Relaxed structures from a DFT study of Cr on Hf's site in HfO2 (P21/c)

They can include metastable forms, forms that only their symmetry keeps from distorting, and reference structures, such as a clean host or a free molecule. Many lattices were held, and may come from another functional. Learned potentials proposed many of the starting structures, and made any amorphous part.

A supercell with the defect (1 Cr, 47 Hf and 96 O atoms, charge +2), relaxed in HSE06:
144
Lattice="-4.2489 10.3633 -5.2169 4.2489 10.3633 5.2169 11.0918 -5.1816 -5.2374" pbc="T T T"
O 7.147 4.437 -9.937
Cr 7.941 5.379 -8.778
O 6.391 6.382 -8.104
O 6.638 8.976 -7.741
O 6.617 3.771 -7.631
O 8.489 0.908 -7.063
O 3.422 6.104 -7.072
O 8.443 5.948 -7.026
O 8.515 11.258 -7.039
Hf 5.096 10.14 -6.767
Hf 5.103 4.933 -6.743
Hf 7.305 2.362 -6.277
Hf 2.221 7.566 -6.323
Hf 7.306 7.559 -6.325
O 8.958 -1.628 -6.013
O 3.897 3.489 -5.987
O 9.034 3.457 -6.006
O 9.025 8.624 -6.046
O 3.904 8.667 -6.006
O -1.244 8.707 -5.945
O 10.7 -3.673 -5.642
O 10.854 1.267 -5.352
O 5.747 6.452 -5.4
O 5.789 11.634 -5.358
O 10.895 11.725 -5.353
O 5.741 1.25 -5.327
O 10.843 6.443 -5.343
O 0.604 6.471 -5.334
O 0.595 11.631 -5.314
O 6.208 3.923 -5.061
O 1.101 9.112 -5.108
O 6.226 9.1 -5.124
O 8.056 6.878 -4.459
O 8.062 1.706 -4.4
O 2.945 6.872 -4.442
O 2.929 12.075 -4.423
O 8.079 12.106 -4.411
O -2.408 11.801 -4.314
Hf 9.793 -2.398 -4.215
Hf -0.413 7.926 -4.173
Hf 4.665 13.168 -4.157
Hf 4.655 2.793 -4.124
Hf 9.767 2.792 -4.125
Hf 4.652 7.987 -4.146
Hf 9.745 8.001 -4.143
Hf -0.387 13.206 -4.108
Hf 9.756 13.192 -4.067
Hf 6.889 0.193 -3.691
Hf 11.985 0.209 -3.712
Hf 1.777 5.39 -3.7
Hf 6.88 5.394 -3.694
Hf 11.964 5.416 -3.714
Hf 1.757 10.579 -3.702
Hf 6.869 10.586 -3.71
Hf 11.974 10.599 -3.703
Hf 6.887 15.778 -3.707
O 8.595 -0.896 -3.411
O 3.434 4.245 -3.352
O 8.599 4.305 -3.407
O 3.442 9.464 -3.402
O 8.569 9.481 -3.419
O 3.487 14.672 -3.421
O 8.569 14.656 -3.378
O -1.818 9.527 -3.324
O 5.298 11.689 -2.756
O 5.311 1.319 -2.714
O 10.456 1.323 -2.731
O 0.213 6.503 -2.735
O 5.297 6.496 -2.747
O 10.392 6.526 -2.743
O 0.124 11.684 -2.727
O 10.406 11.666 -2.732
O 5.322 16.873 -2.723
O 5.776 -1.336 -2.5
O 0.639 3.847 -2.536
O 5.768 3.839 -2.469
O 10.924 3.85 -2.499
O 0.561 9.021 -2.524
O 5.766 9.029 -2.501
O 10.89 9.041 -2.517
O 0.68 14.208 -2.512
O 5.796 14.206 -2.514
O 12.686 6.091 -1.872
O 2.489 0.907 -1.801
O 7.629 0.866 -1.811
O 2.497 6.037 -1.809
O 7.616 6.062 -1.818
O 2.457 11.221 -1.816
O 7.62 11.251 -1.839
O 2.538 16.436 -1.835
Hf 4.255 15.316 -1.558
Hf 4.208 -0.199 -1.531
Hf 4.197 4.937 -1.512
Hf -0.921 4.987 -1.53
Hf 9.338 4.972 -1.534
Hf 4.204 10.144 -1.532
Hf 9.322 10.152 -1.534
Hf -0.893 15.34 -1.521
Hf -0.86 10.131 -1.432
Hf 1.248 2.413 -1.204
Hf 6.459 2.358 -1.096
Hf 11.607 2.403 -1.078
Hf 1.329 7.539 -1.08
Hf 6.432 7.551 -1.096
Hf 11.529 7.589 -1.094
Hf 1.324 12.744 -1.086
Hf 6.449 12.732 -1.104
Hf 1.395 17.872 -1.128
O 8.158 3.463 -0.807
O 3.024 8.644 -0.791
O 8.13 8.666 -0.791
O 3.03 13.84 -0.836
O 2.99 3.422 -0.69
O 13.407 3.514 -0.747
O 4.877 11.63 -0.169
O 4.876 6.425 -0.127
O 9.986 6.449 -0.12
O 5.341 3.914 0.13
O 10.489 3.934 0.096
O 0.264 3.953 0.097
O 0.252 9.107 0.121
O 5.325 9.101 0.145
O 10.449 9.103 0.105
O 0.214 14.333 0.102
O 5.347 14.312 0.083
O 2.082 6.873 0.794
O 7.184 6.9 0.787
O 12.329 6.877 0.75
O 2.053 12.103 0.78
O 7.193 12.051 0.774
O 2.061 17.325 0.81
Hf 3.768 13.19 1.03
Hf 3.768 7.996 1.102
Hf 8.896 7.991 1.075
Hf 6.028 5.407 1.494
Hf 6.019 10.58 1.506
O 2.604 9.517 1.803
O 2.6 14.695 1.79
O 2.576 4.226 1.853
O 7.695 9.457 1.85
O 4.462 11.699 2.379
O 4.462 6.494 2.476
O 4.887 9.037 2.844
Hf 3.31 10.269 3.65
